Relaxed surfaces of MnPd3Zn2 (P2/m)

Miller indices refer to the conventional cell with roughly a = 4.5 Å, b = 2.9 Å, c = 6.7 Å, beta = 99.0°. A slab's termination, or an adsorbate's site, needn't be the most stable one. Unless it was free, the lattice is the bulk crystal's, which may come from another functional.

A (001) slab with H added as an adsorbate (1 H, 4 Mn, 12 Pd and 8 Zn atoms, net moment 0.4 μB), relaxed in RPBE with the first 16 atoms held:
25
Lattice="5.4357 0 0 -2.3012 4.9245 0 0 0 25.576" pbc="T T F"
Zn 3.717 1.094 5.878
Zn -0.152 3.557 5.878
Pd 0.984 1.104 5.964
Pd 2.551 3.566 5.964
Pd 2.675 0.027 8.161
Mn 5.381 0.035 8.162
Mn 1.513 2.497 8.162
Pd 4.242 2.489 8.161
Zn 3.132 1.466 10.367
Zn -0.736 3.928 10.367
Pd 0.409 1.469 10.452
Pd 1.977 3.932 10.452
Pd 2.083 0.404 12.624
Pd 3.65 2.866 12.624
Zn 4.796 0.407 12.709
Zn 0.927 2.87 12.709
Pd -0.149 1.825 14.919
Mn 2.587 1.813 14.929
Mn -1.29 4.281 14.9
Pd 1.418 4.287 14.919
Pd 1.645 0.664 17.173
Zn 4.334 0.701 17.212
Zn 0.505 3.138 17.185
Pd 3.229 3.153 17.173
H -1.884 4.659 18.155

A (001) slab with H added as an adsorbate (1 H, 4 Mn, 12 Pd and 8 Zn atoms), relaxed in RPBE with the first 16 atoms held:
25
Lattice="5.4357 0 0 -2.3012 4.9245 0 0 0 25.576" pbc="T T F"
Zn 3.717 1.094 5.878
Zn -0.152 3.557 5.878
Pd 0.984 1.104 5.964
Pd 2.551 3.566 5.964
Pd 2.675 0.027 8.161
Mn 5.381 0.035 8.162
Mn 1.513 2.497 8.162
Pd 4.242 2.489 8.161
Zn 3.132 1.466 10.367
Zn -0.736 3.928 10.367
Pd 0.409 1.469 10.452
Pd 1.977 3.932 10.452
Pd 2.083 0.404 12.624
Pd 3.65 2.866 12.624
Zn 4.796 0.407 12.709
Zn 0.927 2.87 12.709
Pd -0.204 1.86 14.902
Mn 2.52 1.865 14.883
Mn -1.357 4.314 14.883
Pd 1.348 4.332 14.984
Pd 1.439 0.814 17.065
Pd 2.953 3.31 17.146
Zn 4.138 0.856 17.21
Zn 0.243 3.276 17.21
H 4.022 2.628 18.274

A (001) slab (4 Mn, 12 Pd and 8 Zn atoms), relaxed in RPBE with the first 16 atoms held:
24
Lattice="5.4357 0 0 -2.3012 4.9245 0 0 0 25.576" pbc="T T F"
Zn 3.717 1.094 5.878
Zn -0.152 3.557 5.878
Pd 0.984 1.104 5.964
Pd 2.551 3.566 5.964
Pd 2.675 0.027 8.161
Mn 5.381 0.035 8.162
Mn 1.513 2.497 8.162
Pd 4.242 2.489 8.161
Zn 3.132 1.466 10.367
Zn -0.736 3.928 10.367
Pd 0.409 1.469 10.452
Pd 1.977 3.932 10.452
Pd 2.083 0.404 12.624
Pd 3.65 2.866 12.624
Zn 4.796 0.407 12.709
Zn 0.927 2.87 12.709
Pd -0.178 1.843 14.916
Mn 2.551 1.836 14.914
Mn -1.317 4.298 14.913
Pd 1.389 4.306 14.916
Pd 1.522 0.761 17.114
Pd 3.09 3.223 17.114
Zn 4.226 0.77 17.207
Zn 0.359 3.232 17.207
